Relaxed surfaces of Hf3B5SnNa (P-3m1)

Miller indices refer to the conventional cell with roughly a = 3.2 Å, c = 30.6 Å. A slab's termination, or an adsorbate's site, needn't be the most stable one. Unless it was free, the lattice is the bulk crystal's, which may come from another functional.

A (0001) slab (10 B, 6 Hf, 2 Na and 2 Sn atoms), relaxed in r2SCAN:
20
Lattice="3.1757 0 0 -1.5879 2.7503 0 0 0 42.4536" pbc="T T F"
Na 0 1.834 7.464
Sn 1.588 0.917 10.148
Hf 0 0 12.637
B 1.588 0.917 14.307
B 0 1.834 14.294
Hf 0 0 16.031
B 1.588 0.917 17.769
B 0 1.834 17.766
Hf 0 0 19.506
B 1.588 0.917 21.227
B 0 1.834 21.226
Hf 0 0 22.948
B 1.588 0.917 24.687
B 0 1.834 24.685
Hf 0 0 26.422
B 0 1.834 28.146
B 1.588 0.917 28.16
Hf 0 0 29.817
Sn 0 1.834 32.306
Na 1.588 0.917 34.99

A (01-15) slab (50 B, 30 Hf, 10 Na and 10 Sn atoms), relaxed in r2SCAN with the first 36 atoms held:
100
Lattice="3.1757 0 0 -1.5879 33.5857 0 0 0 27.8693" pbc="T T F"
Hf 1.588 25.748 11.722
Na 1.588 16.652 11.785
Sn 0 23.106 11.903
B 0 27.637 11.879
Sn 0 13.858 12.034
B 0 9.327 12.058
Hf 1.588 11.216 12.215
Na 1.588 20.312 12.152
B 1.588 1.877 12.387
Hf 0 3.822 12.518
B 1.588 5.783 12.643
B 1.588 28.024 12.711
Hf 0 29.97 12.842
B 1.588 31.931 12.967
B 0 6.159 13.479
Hf 1.588 8.12 13.604
B 0 10.066 13.736
B 0 32.307 13.803
Hf 0 0.682 13.928
B 1.588 2.628 14.059
Hf 0 26.874 14.231
Na 0 17.778 14.294
Sn 1.588 24.232 14.412
B 1.588 28.763 14.388
Sn 1.588 14.984 14.543
B 1.588 10.453 14.567
Hf 0 12.342 14.724
Na 0 21.438 14.661
B 0 3.003 14.896
Hf 1.588 4.949 15.028
B 0 6.909 15.152
B 0 29.15 15.22
Hf 1.588 31.096 15.351
B 0 33.057 15.476
B 1.588 7.285 15.988
Hf 0 9.246 16.114
Hf 0 1.734 7.622
B 1.588 3.492 7.773
B 1.588 29.925 8.255
B 0 3.95 8.43
Hf 1.588 5.879 8.65
B 0 30.127 8.717
B 0 7.694 8.846
Na 0 15.192 8.887
Na 0 19.343 8.908
Sn 1.588 22.166 8.919
Hf 1.588 32.129 8.978
B 1.588 0.455 9.068
Sn 1.588 12.502 9.174
Hf 0 24.758 9.158
B 1.588 8.177 9.483
B 1.588 26.443 9.478
Hf 0 10.004 9.727
B 0 0.825 9.891
Hf 1.588 2.725 10.076
B 0 4.691 10.149
B 0 26.903 10.188
Hf 1.588 28.835 10.314
B 0 30.837 10.455
B 1.588 5.064 10.975
Hf 0 6.985 11.157
B 1.588 8.93 11.242
B 1.588 31.205 11.284
Hf 0 33.168 11.427
B 0 1.513 11.582
B 1.588 11.184 16.265
B 1.588 33.432 16.274
Hf 1.588 1.792 16.425
B 0 3.74 16.579
Hf 1.588 28.02 16.773
B 0 29.902 16.899
B 0 11.565 17.093
Hf 1.588 13.474 17.234
Sn 0 25.445 17.229
B 1.588 4.117 17.407
Sn 0 16.172 17.395
Na 1.588 18.956 17.406
Hf 0 6.109 17.552
Na 1.588 22.671 17.593
B 1.588 8.054 17.696
B 1.588 30.293 17.713
Hf 0 32.235 17.784
B 0 0.549 17.959
B 0 8.487 18.4
Hf 1.588 10.307 18.601
B 1.588 0.923 18.777
B 0 12.244 18.792
Hf 0 2.833 18.884
B 1.588 4.829 19.143
Hf 0 29.216 19.221
B 1.588 31.053 19.45
B 1.588 12.718 19.47
B 0 5.03 19.613
Hf 0 14.344 19.921
Sn 1.588 26.724 19.86
B 0 31.514 20.095
Hf 1.588 33.275 20.236
Sn 1.588 16.932 20.315
Na 0 24.081 20.497
Na 0 19.794 20.567

A (10-16) slab (50 B, 30 Hf, 10 Na and 10 Sn atoms), relaxed in r2SCAN with the first 42 atoms held:
100
Lattice="3.1757 0 0 0 34.8023 0 0 0 28.6464" pbc="T T F"
Sn 0 8.013 11.907
Sn 1.588 17.661 11.897
Hf 0 4.956 12.343
Na 1.588 14.458 12.254
B 1.588 26.105 12.279
Hf 0 28.071 12.296
B 1.588 30.021 12.305
B 1.588 3.049 12.358
B 0 21.745 13.055
Hf 1.588 23.706 13.07
B 0 25.671 13.087
B 0 33.501 13.138
Hf 1.588 0.664 13.155
B 0 2.625 13.17
Hf 0 19.414 13.882
B 1.588 21.321 13.867
B 1.588 29.152 13.92
Hf 0 31.102 13.929
B 1.588 33.067 13.946
Na 1.588 9.912 13.971
Sn 1.588 6.709 14.328
Sn 0 16.357 14.318
Na 0 13.154 14.675
B 0 24.801 14.701
Hf 1.588 26.767 14.718
B 0 28.717 14.727
B 0 1.745 14.779
Hf 1.588 3.652 14.764
B 1.588 20.441 15.476
Hf 0 22.402 15.491
B 1.588 24.367 15.508
B 1.588 1.321 15.592
B 1.588 32.197 15.56
Hf 0 34.162 15.577
Hf 1.588 18.11 16.303
B 0 20.017 16.289
B 0 27.848 16.341
Na 0 8.608 16.392
Hf 1.588 29.798 16.35
B 0 31.763 16.367
Sn 0 5.405 16.75
Sn 1.588 15.053 16.74
Hf 0 7.116 7.2
B 1.588 5.519 7.613
Na 1.588 12.527 8.178
B 0 5.091 8.325
B 0 1.322 8.436
Hf 1.588 3.135 8.358
Sn 1.588 9.263 8.578
B 1.588 0.815 9.065
Hf 0 33.656 9.13
Na 0 16.03 9.231
B 1.588 31.845 9.222
Sn 0 19.081 9.429
B 0 31.317 9.842
B 0 4.307 9.933
Hf 1.588 6.263 9.886
Hf 1.588 29.351 9.898
B 0 27.52 9.963
B 1.588 26.99 10.59
B 1.588 3.893 10.731
B 1.588 23.206 10.744
Hf 0 25.034 10.681
B 1.588 34.77 10.723
Hf 0 1.935 10.79
Na 0 11.011 10.916
Hf 1.588 20.812 11.408
B 0 22.684 11.369
B 0 30.447 11.494
B 0 34.335 11.521
Hf 1.588 32.395 11.564
B 1.588 23.533 17.126
Hf 0 25.473 17.082
Hf 0 2.254 17.238
B 1.588 27.421 17.152
B 1.588 0.382 17.277
Na 1.588 12.055 17.731
B 0 19.173 17.915
Hf 1.588 21.131 17.856
B 0 23.098 17.923
B 0 34.662 17.903
Hf 1.588 32.834 17.965
B 0 30.878 18.057
B 1.588 18.759 18.714
Hf 0 28.518 18.748
B 1.588 30.348 18.684
Hf 0 16.803 18.76
B 1.588 26.551 18.805
Sn 1.588 3.985 19.217
Na 1.588 7.036 19.416
B 0 26.023 19.424
Hf 1.588 24.212 19.516
B 0 22.251 19.581
Sn 0 13.803 20.068
B 1.588 21.744 20.21
B 1.588 17.975 20.322
Hf 0 19.931 20.289
Na 0 10.539 20.468
B 0 17.547 21.034
Hf 1.588 15.95 21.447

A (01-15) slab (50 B, 30 Hf, 10 Na and 10 Sn atoms), relaxed in r2SCAN with the first 36 atoms held:
100
Lattice="3.1757 0 0 -1.5879 33.5857 0 0 0 27.6131" pbc="T T F"
Hf 1.588 28.844 11.625
B 0 30.804 11.75
B 1.588 5.033 12.262
Hf 0 6.994 12.387
B 1.588 8.94 12.518
B 1.588 31.181 12.586
Hf 0 33.141 12.711
B 0 1.502 12.842
Hf 1.588 25.748 13.014
Na 1.588 16.652 13.077
Sn 0 23.106 13.195
B 0 27.637 13.171
B 0 9.327 13.35
Sn 0 13.858 13.326
Na 1.588 20.312 13.444
Hf 1.588 11.216 13.507
B 1.588 1.877 13.679
Hf 0 3.822 13.81
B 1.588 5.783 13.935
B 1.588 28.024 14.002
Hf 0 29.97 14.134
B 1.588 31.931 14.259
B 0 6.159 14.771
Hf 1.588 8.12 14.896
B 0 10.066 15.028
B 0 32.307 15.095
Hf 0 0.682 15.22
B 1.588 2.628 15.351
Hf 0 26.874 15.523
Na 0 17.778 15.586
Sn 1.588 24.232 15.704
B 1.588 28.763 15.68
Sn 1.588 14.984 15.835
B 1.588 10.453 15.859
Hf 0 12.342 16.016
Na 0 21.438 15.953
Na 1.588 14.168 7.206
Na 1.588 18.306 7.168
Sn 0 21.172 7.449
B 1.588 6.872 7.832
Hf 1.588 23.754 7.815
Hf 0 31.016 7.813
Sn 0 11.526 7.913
B 1.588 32.77 7.973
B 0 7.085 8.283
B 0 25.408 8.25
Hf 1.588 9.053 8.545
B 0 33.24 8.63
Hf 0 1.601 8.844
B 1.588 25.863 8.94
B 1.588 3.415 9.051
Hf 0 27.747 9.166
B 1.588 29.713 9.256
B 0 3.86 9.742
Hf 1.588 5.802 9.889
B 0 7.806 10.007
Na 0 15.44 10.14
B 0 30.088 10.075
B 1.588 0.401 10.342
Na 0 19.131 10.336
Sn 1.588 21.915 10.343
Hf 1.588 32.013 10.262
Sn 1.588 12.668 10.54
Hf 0 24.615 10.488
B 1.588 26.502 10.664
B 1.588 8.184 10.842
Hf 0 10.08 10.986
B 0 0.769 11.171
Hf 1.588 2.692 11.357
B 0 4.638 11.445
B 0 26.902 11.475
B 0 3.018 16.175
Hf 1.588 4.956 16.258
B 0 6.882 16.438
B 0 29.147 16.492
Hf 1.588 31.104 16.581
B 0 33.042 16.773
B 1.588 7.25 17.268
Hf 0 9.23 17.345
B 1.588 11.14 17.536
B 1.588 33.416 17.606
Hf 1.588 1.841 17.735
B 0 3.793 17.869
Hf 1.588 28.047 17.995
B 0 29.87 18.225
B 0 11.513 18.354
Hf 1.588 13.37 18.524
Sn 0 25.544 18.544
B 1.588 4.24 18.561
Hf 0 6.044 18.774
Sn 0 15.927 18.768
Na 1.588 18.772 18.793
Na 1.588 22.857 18.858
B 1.588 30.321 18.869
B 1.588 7.993 18.983
Hf 0 32.109 19.09
B 0 0.558 19.351
B 0 8.455 19.64
B 1.588 0.756 19.808
Hf 1.588 10.22 19.799

A (01-15) slab (50 B, 30 Hf, 10 Na and 10 Sn atoms), relaxed in r2SCAN with the first 40 atoms held:
100
Lattice="3.1757 0 0 -1.5879 33.5857 0 0 0 28.3084" pbc="T T F"
B 0 4.822 11.734
Sn 0 9.354 11.71
Na 1.588 15.807 11.829
Hf 1.588 6.712 11.891
B 0 30.958 12.063
Hf 1.588 32.904 12.195
B 1.588 1.279 12.32
B 1.588 23.519 12.387
Hf 0 25.466 12.518
B 1.588 27.426 12.643
B 0 1.655 13.156
Hf 1.588 3.615 13.281
B 0 5.562 13.412
B 0 27.803 13.479
Hf 1.588 29.763 13.604
B 0 31.709 13.736
Hf 0 22.37 13.908
Na 0 13.274 13.97
Sn 1.588 19.727 14.089
B 1.588 24.259 14.065
B 1.588 5.948 14.244
Sn 1.588 10.48 14.22
Na 0 16.933 14.338
Hf 0 7.838 14.401
B 1.588 32.084 14.572
Hf 1.588 0.444 14.704
B 0 2.405 14.829
B 0 24.645 14.896
Hf 1.588 26.592 15.028
B 0 28.552 15.153
B 1.588 2.781 15.665
Hf 0 4.741 15.79
B 1.588 6.688 15.921
B 1.588 28.929 15.989
Hf 0 30.889 16.114
B 1.588 32.835 16.245
Hf 1.588 23.496 16.417
Na 1.588 14.4 16.48
Sn 0 20.853 16.598
B 0 25.385 16.574
Hf 0 23.412 7.592
B 1.588 25.17 7.775
Na 0 10.775 8.207
B 0 25.623 8.439
Na 0 14.896 8.512
Sn 1.588 17.738 8.477
Hf 1.588 27.568 8.636
B 0 3.503 8.717
Hf 0 20.307 8.75
Sn 1.588 8.16 8.913
B 0 29.363 8.85
B 1.588 22.128 9.036
B 1.588 3.716 9.171
Hf 0 5.672 9.431
B 1.588 29.853 9.504
Hf 0 31.805 9.716
B 0 0.04 9.913
B 0 22.48 9.858
Hf 1.588 24.38 10.07
B 0 26.352 10.146
B 1.588 0.484 10.615
Hf 0 2.433 10.771
B 1.588 4.442 10.9
B 1.588 26.722 10.975
Na 1.588 12.079 11.056
Hf 0 28.648 11.15
B 1.588 30.595 11.224
Sn 0 18.535 11.271
Hf 1.588 21.248 11.331
B 0 23.136 11.578
B 0 7.072 16.731
Hf 1.588 8.96 16.977
Sn 0 11.673 17.038
B 0 33.198 17.085
Hf 0 1.559 17.158
B 1.588 3.485 17.334
Na 1.588 18.129 17.252
B 1.588 25.765 17.409
Hf 0 27.775 17.537
B 1.588 29.724 17.693
B 0 3.856 18.162
Hf 1.588 5.827 18.238
B 0 30.167 18.395
B 0 7.728 18.45
Hf 1.588 31.988 18.593
B 1.588 0.355 18.804
Hf 0 24.535 18.877
B 1.588 26.491 19.138
B 1.588 8.079 19.273
Sn 1.588 22.047 19.395
B 0 0.845 19.458
Hf 0 9.901 19.559
B 0 26.704 19.592
Hf 1.588 2.64 19.672
Sn 1.588 12.469 19.831
Na 0 15.312 19.796
B 0 4.584 19.869
Na 0 19.432 20.102
B 1.588 5.037 20.533
Hf 0 6.796 20.717

A (10-10) slab (40 B, 24 Hf, 8 Na and 8 Sn atoms), relaxed in r2SCAN with the first 34 atoms held:
80
Lattice="3.1757 0 0 0 30.6415 0 0 0 26.0011" pbc="T T F"
B 0 0 11.167
B 0 3.459 11.167
B 0 6.919 11.167
Sn 0 11.076 11.167
Na 0 16.915 11.167
B 0 23.71 11.167
B 0 27.182 11.167
B 1.588 0 12.084
B 1.588 3.46 12.084
B 1.588 6.931 12.084
Na 1.588 13.727 12.084
Sn 1.588 19.566 12.084
B 1.588 23.722 12.084
B 1.588 27.183 12.084
Hf 0 1.721 13.001
Hf 0 5.197 13.001
Hf 0 8.591 13.001
Hf 0 22.051 13.001
Hf 0 25.444 13.001
Hf 0 28.92 13.001
B 1.588 0 13.917
B 1.588 3.459 13.917
B 1.588 6.919 13.917
Sn 1.588 11.076 13.917
Na 1.588 16.915 13.917
B 1.588 23.71 13.917
B 1.588 27.182 13.917
B 0 0 14.834
B 0 3.46 14.834
B 0 6.931 14.834
Na 0 13.727 14.834
Sn 0 19.566 14.834
B 0 23.722 14.834
B 0 27.183 14.834
Hf 0 8.235 7.48
Hf 0 1.723 7.642
Hf 0 25.496 7.635
Sn 1.588 10.757 7.935
Na 1.588 17.183 8.057
B 1.588 0.164 8.509
B 1.588 3.294 8.506
B 1.588 6.967 8.535
B 1.588 23.929 8.497
B 1.588 27.046 8.51
Na 0 13.428 8.683
Sn 0 19.725 9.172
B 0 0.026 9.32
B 0 3.43 9.317
B 0 23.778 9.297
B 0 27.178 9.322
B 0 6.897 9.365
Hf 1.588 5.164 10.243
Hf 1.588 22.112 10.181
Hf 1.588 28.918 10.215
Hf 1.588 1.728 10.349
Hf 1.588 8.612 10.27
Hf 1.588 25.461 10.35
Hf 1.588 5.18 15.651
Hf 1.588 22.029 15.731
Hf 1.588 28.913 15.653
Hf 1.588 1.723 15.786
Hf 1.588 8.529 15.82
Hf 1.588 25.477 15.758
B 0 23.745 16.636
B 0 3.464 16.679
B 0 6.863 16.704
B 0 27.211 16.684
B 0 30.615 16.681
Sn 0 10.917 16.829
Na 0 17.214 17.318
B 1.588 3.595 17.491
B 1.588 6.713 17.504
B 1.588 23.674 17.466
B 1.588 27.348 17.495
B 1.588 30.477 17.492
Na 1.588 13.458 17.944
Sn 1.588 19.884 18.067
Hf 0 5.145 18.366
Hf 0 28.919 18.359
Hf 0 22.406 18.521

A (10-15) slab (50 B, 30 Hf, 10 Na and 10 Sn atoms), relaxed in r2SCAN with the first 54 atoms held:
100
Lattice="3.1757 0 0 1.5879 33.5857 0 0 0 30.2437" pbc="T T F"
Hf 1.588 24.34 11.739
B 3.176 0.154 11.938
B 3.176 22.382 11.866
Hf 3.176 31.778 12.063
B 1.588 29.832 12.195
Hf 3.176 5.586 12.366
B 1.588 3.685 12.518
B 1.588 22.018 12.707
Hf 3.176 20.118 12.859
B 3.176 29.457 13.031
Hf 1.588 27.511 13.163
B 3.176 25.549 13.287
B 3.176 3.321 13.36
Hf 1.588 1.363 13.486
Sn 3.176 17.1 13.514
Na 1.588 10.647 13.633
B 1.588 32.988 13.611
Na 3.176 13.93 14.102
B 1.588 25.175 14.124
Sn 1.588 7.477 14.22
Hf 3.176 23.214 14.249
B 1.588 21.256 14.375
B 3.176 32.613 14.447
Hf 1.588 30.652 14.572
B 3.176 28.706 14.704
Hf 1.588 4.459 14.875
B 3.176 2.559 15.028
B 3.176 20.892 15.216
Hf 1.588 18.992 15.368
B 1.588 28.33 15.54
Hf 3.176 26.385 15.672
B 1.588 24.423 15.796
B 1.588 2.195 15.869
Hf 3.176 0.237 15.995
Sn 1.588 15.974 16.024
Na 3.176 9.521 16.142
B 3.176 31.862 16.12
Na 1.588 12.804 16.611
B 3.176 24.049 16.633
Sn 3.176 6.351 16.729
Hf 1.588 22.088 16.758
B 3.176 20.13 16.884
B 1.588 31.487 16.957
Hf 3.176 29.526 17.081
B 1.588 27.58 17.213
Hf 3.176 3.333 17.385
B 1.588 1.433 17.537
B 1.588 19.766 17.725
Hf 3.176 17.866 17.877
B 3.176 27.204 18.049
Hf 1.588 25.259 18.181
B 3.176 23.297 18.305
B 3.176 1.069 18.378
Hf 3.176 32.697 18.504
B 1.588 5.656 7.804
Sn 3.176 19.993 8.168
B 3.176 5.475 8.264
Na 3.176 16.929 8.273
Hf 1.588 3.424 8.502
B 3.176 1.638 8.738
B 1.588 1.204 9.406
Hf 1.588 32.846 9.58
B 3.176 31.041 9.787
Hf 1.588 6.652 9.856
B 3.176 4.754 10.004
Hf 1.588 21.378 10.361
B 1.588 30.556 10.453
Na 3.176 11.902 10.625
Sn 1.588 18.447 10.694
Hf 3.176 28.604 10.681
B 1.588 4.398 10.84
B 1.588 26.759 10.875
Hf 3.176 2.464 11.028
B 1.588 0.496 11.105
Na 1.588 15.332 11.227
Sn 3.176 8.754 11.346
B 3.176 26.283 11.543
B 1.588 30.754 18.701
Sn 3.176 14.697 18.897
Na 1.588 8.119 19.016
B 1.588 22.956 19.139
Hf 3.176 20.987 19.216
B 1.588 19.053 19.404
B 3.176 30.278 19.368
Sn 1.588 5.004 19.55
Na 3.176 11.549 19.619
Hf 1.588 28.433 19.563
B 3.176 26.481 19.791
Hf 1.588 2.073 19.883
B 3.176 18.697 20.24
Hf 1.588 16.799 20.387
B 1.588 25.996 20.456
Hf 3.176 24.19 20.664
B 1.588 22.247 20.838
B 3.176 21.813 21.506
Hf 1.588 20.027 21.741
Na 3.176 6.522 21.971
B 3.176 17.976 21.98
Sn 3.176 3.458 22.076
B 1.588 17.795 22.44

A (01-13) slab (40 B, 24 Hf, 8 Na and 8 Sn atoms), relaxed in r2SCAN with the first 33 atoms held:
80
Lattice="3.1757 0 0 -1.5879 31.7329 0 0 0 26.0888" pbc="T T F"
Hf 1.588 2.377 11.059
Hf 1.588 23.438 11.085
B 0 4.293 11.493
B 1.588 7.885 11.475
B 0 25.278 11.539
B 1.588 28.87 11.521
Hf 0 9.725 11.929
Hf 0 30.786 11.954
Sn 1.588 12.363 12.168
B 0 0.954 12.392
B 1.588 4.533 12.378
Na 0 15.162 12.364
B 1.588 25.528 12.421
Hf 0 6.448 12.811
Hf 0 27.43 12.858
B 1.588 8.35 13.249
B 1.588 1.192 13.277
Na 0 18.717 13.306
B 1.588 29.345 13.292
Sn 1.588 21.515 13.501
Hf 0 3.092 13.715
Hf 0 24.153 13.741
B 1.588 5.008 14.149
B 0 8.6 14.131
B 1.588 25.993 14.194
B 0 29.585 14.177
Hf 1.588 10.441 14.585
Hf 1.588 31.501 14.61
Sn 0 13.078 14.824
B 1.588 1.669 15.048
B 0 5.248 15.033
Na 1.588 15.877 15.02
B 0 26.243 15.076
Na 0 17.861 6.986
Sn 1.588 20.573 7.46
Hf 0 5.036 7.628
B 1.588 6.774 8.05
Hf 0 23.018 8.28
B 1.588 28.078 8.317
Hf 0 1.744 8.509
B 0 7.137 8.746
B 0 28.213 8.809
B 1.588 3.587 8.877
Na 1.588 14.242 9.036
B 1.588 24.529 8.994
Sn 0 11.5 9.179
Hf 1.588 8.916 9.289
Hf 1.588 30.143 9.362
B 1.588 0.283 9.74
B 0 3.839 9.74
B 0 24.834 9.776
Na 1.588 18.011 10.098
Hf 1.588 5.706 10.221
Hf 1.588 26.715 10.2
Sn 0 20.804 10.442
B 0 0.514 10.619
B 0 7.623 10.608
B 0 28.654 10.638
Hf 1.588 28.15 15.446
Hf 1.588 7.198 15.453
B 0 1.872 15.931
B 0 9.065 15.907
B 0 30.007 15.932
Hf 1.588 3.764 16.368
Sn 0 22.318 16.389
Hf 1.588 24.927 16.36
Na 1.588 19.592 16.562
B 1.588 9.395 16.687
B 0 5.752 16.85
B 1.588 30.24 16.802
B 0 26.701 16.908
Hf 1.588 0.383 17.199
Hf 0 10.98 17.285
B 1.588 5.867 17.358
B 1.588 27.053 17.613
B 0 2.282 17.768
Sn 1.588 13.485 17.876
Hf 0 28.775 18.031
Na 0 16.2 18.214
B 1.588 2.428 18.267

A (01-12) slab (40 B, 24 Hf, 8 Na and 8 Sn atoms), relaxed in r2SCAN:
80
Lattice="3.1757 0 0 0 31.1312 0 0 0 25.2456" pbc="T T F"
Na 0 17.683 7.124
B 1.588 3.549 7.791
B 0 7.24 7.839
B 1.588 24.361 7.783
Hf 0 29.369 7.763
Sn 1.588 20.316 7.983
B 0 3.665 8.239
Hf 1.588 8.863 8.257
Hf 0 25.998 8.273
B 1.588 31.024 8.297
Sn 0 11.481 8.426
Na 1.588 14.252 8.458
Hf 0 22.848 8.617
Hf 1.588 5.714 8.817
B 1.588 27.846 8.921
B 0 0.186 9.061
B 1.588 24.492 9.517
Hf 1.588 2.036 9.581
B 0 7.518 9.559
B 0 28.023 9.796
B 0 4.049 10.06
Na 1.588 17.772 10.202
B 1.588 7.692 10.415
B 0 24.65 10.379
Hf 1.588 29.834 10.406
Sn 0 20.535 10.818
B 0 0.575 10.869
B 1.588 4.223 10.947
Hf 0 9.49 10.996
Hf 1.588 26.486 11.002
Sn 1.588 12.098 11.197
Hf 1.588 23.107 11.508
Hf 0 6.11 11.56
B 0 28.324 11.609
B 1.588 0.781 11.738
Na 0 14.781 11.872
Hf 0 2.68 12.204
B 1.588 8.005 12.19
B 0 24.901 12.174
B 1.588 28.508 12.506
B 1.588 4.567 12.74
Hf 0 30.395 13.042
B 0 8.174 13.072
B 1.588 25.07 13.056
Na 0 18.294 13.373
B 1.588 1.163 13.508
B 0 4.751 13.637
Hf 1.588 9.968 13.738
Hf 0 26.965 13.685
Sn 1.588 20.977 14.048
Hf 1.588 6.589 14.244
Hf 0 23.585 14.249
B 1.588 28.852 14.299
B 0 1.369 14.376
Sn 0 12.54 14.427
Hf 1.588 3.241 14.84
B 1.588 25.383 14.831
B 0 8.425 14.866
Na 1.588 15.303 15.043
B 0 29.026 15.186
B 0 5.052 15.449
B 1.588 8.583 15.729
B 0 25.557 15.687
Hf 1.588 31.039 15.665
B 0 1.757 16.185
B 1.588 5.229 16.325
Hf 1.588 27.361 16.428
Hf 0 10.227 16.628
Na 1.588 18.823 16.787
Sn 0 21.594 16.82
B 1.588 2.051 16.949
Hf 0 7.077 16.972
Hf 1.588 24.212 16.989
B 0 29.41 17.006
Sn 1.588 12.759 17.263
B 0 25.835 17.407
Hf 0 3.706 17.483
B 1.588 8.714 17.462
B 1.588 29.526 17.454
Na 0 15.392 18.122

A (01-14) slab (40 B, 24 Hf, 8 Na and 8 Sn atoms), relaxed in r2SCAN with the first 30 atoms held:
80
Lattice="3.1757 0 0 0 32.5564 0 0 0 25.1381" pbc="T T F"
B 1.588 25.734 10.731
B 0 0.619 10.982
Hf 0 27.665 11.012
B 1.588 8.073 11.228
Hf 1.588 2.549 11.263
B 1.588 29.61 11.288
B 0 4.495 11.539
Hf 0 9.944 11.53
Na 0 15.398 11.52
Sn 1.588 12.593 11.553
Sn 1.588 21.822 12.136
Na 0 19.018 12.169
Hf 0 24.471 12.159
B 0 29.921 12.151
B 1.588 4.805 12.401
Hf 1.588 31.866 12.426
B 1.588 26.342 12.461
B 0 1.239 12.707
Hf 0 6.75 12.677
B 1.588 8.681 12.958
B 0 26.664 13.32
B 1.588 1.549 13.57
Hf 1.588 28.594 13.601
B 0 9.002 13.817
Hf 0 3.479 13.851
B 0 30.539 13.877
B 1.588 5.424 14.127
Hf 1.588 10.873 14.119
Sn 0 13.522 14.142
Na 1.588 16.327 14.109
Hf 0 4.969 7.629
B 0 32.125 7.847
B 1.588 6.714 7.913
B 0 24.981 8.24
B 1.588 32.293 8.331
Hf 1.588 26.762 8.421
Na 1.588 14.181 8.537
B 0 7.125 8.588
Sn 0 11.483 8.629
Hf 0 1.707 8.737
B 0 28.596 8.808
B 1.588 3.611 8.978
Hf 1.588 8.936 8.97
Na 1.588 18.167 9.026
Sn 0 20.991 9.416
Hf 1.588 23.634 9.378
B 1.588 28.965 9.521
B 0 3.923 9.823
Hf 0 30.894 9.823
B 0 25.465 9.913
B 1.588 0.31 10.121
Hf 1.588 5.81 10.159
B 0 7.745 10.391
B 1.588 30.841 14.736
Hf 1.588 25.406 14.758
Hf 0 0.236 14.949
B 0 5.723 14.987
B 0 27.282 15.021
Sn 0 22.813 15.079
Na 1.588 20.016 15.179
B 1.588 2.116 15.291
Hf 1.588 7.694 15.279
B 0 9.617 15.558
B 1.588 27.626 15.831
B 0 2.432 16.135
Hf 0 29.545 16.227
B 1.588 10.016 16.304
Hf 1.588 4.33 16.37
B 1.588 31.477 16.501
B 0 6.303 16.776
Hf 0 11.664 16.751
Sn 1.588 14.252 17.101
B 0 31.902 17.191
B 1.588 6.467 17.258
Hf 0 26.522 17.351
Hf 1.588 1.059 17.482
Na 0 17.066 17.462
B 1.588 28.188 17.478
Sn 1.588 23.939 17.733
Na 0 21.233 18.153

A (10-16) slab (50 B, 30 Hf, 10 Na and 10 Sn atoms), relaxed in r2SCAN with the first 34 atoms held:
100
Lattice="3.1757 0 0 0 34.8023 0 0 0 27.1174" pbc="T T F"
Hf 0 16.806 11.907
B 1.588 18.713 11.892
B 1.588 26.544 11.945
Na 1.588 7.304 11.996
Hf 0 28.493 11.953
B 1.588 30.459 11.971
Sn 0 13.749 12.343
Sn 1.588 4.101 12.353
Na 0 10.546 12.7
B 0 22.193 12.725
Hf 1.588 24.159 12.743
Hf 1.588 1.043 12.789
B 0 26.108 12.751
B 0 33.939 12.804
B 1.588 17.833 13.501
Hf 0 19.794 13.516
B 1.588 21.759 13.533
B 1.588 29.589 13.584
Hf 0 31.554 13.601
B 1.588 33.516 13.617
Hf 1.588 15.502 14.328
B 0 17.409 14.314
Na 0 6 14.417
B 0 25.24 14.366
Hf 1.588 27.189 14.375
B 0 29.155 14.392
Sn 0 2.797 14.774
Sn 1.588 12.445 14.764
Na 1.588 9.242 15.122
B 1.588 20.889 15.147
Hf 0 22.855 15.164
B 1.588 24.804 15.173
B 1.588 32.635 15.225
Hf 0 34.542 15.211
Na 0 13.659 7.168
Sn 0 16.698 7.298
Hf 1.588 3.307 7.746
Hf 1.588 26.788 7.926
B 0 24.903 8.041
B 0 28.541 8.036
B 0 1.684 8.085
B 1.588 24.396 8.645
Hf 0 22.436 8.724
B 1.588 1.228 8.782
B 1.588 20.637 8.823
Hf 0 34.074 8.806
B 1.588 32.282 8.884
Na 0 8.645 9.018
Sn 0 5.413 9.254
Hf 1.588 18.259 9.415
B 0 20.12 9.446
Hf 1.588 29.772 9.439
B 0 31.759 9.509
B 0 27.804 9.588
Sn 1.588 15.218 9.658
Na 1.588 12.051 9.984
B 1.588 23.498 10.313
B 1.588 0.416 10.383
Hf 0 2.365 10.37
Hf 0 25.447 10.382
B 1.588 27.385 10.363
B 0 19.157 11.084
B 0 23.06 11.11
B 0 30.872 11.147
Hf 1.588 21.115 11.168
Hf 1.588 32.84 11.237
B 0 34.791 11.18
B 0 16.557 15.937
Hf 1.588 18.508 15.88
Hf 1.588 30.233 15.949
B 0 20.476 15.97
B 0 28.288 16.007
B 0 32.191 16.034
Hf 0 14.181 16.747
B 1.588 16.13 16.734
Hf 0 25.901 16.735
B 1.588 23.963 16.755
B 1.588 27.85 16.805
Na 1.588 4.495 17.133
Sn 1.588 1.328 17.46
B 0 23.544 17.53
B 0 19.589 17.608
Hf 1.588 21.576 17.679
B 0 31.228 17.671
Hf 1.588 33.089 17.703
Sn 0 11.133 17.864
Na 0 7.901 18.1
B 1.588 19.066 18.233
B 1.588 15.318 18.335
Hf 0 17.274 18.312
B 1.588 30.711 18.294
Hf 0 28.912 18.393
B 1.588 26.952 18.472
B 0 14.862 19.033
B 0 22.807 19.081
B 0 26.445 19.076
Hf 1.588 24.56 19.191
Hf 1.588 13.238 19.372
Sn 0 34.65 19.82
Na 0 2.887 19.949
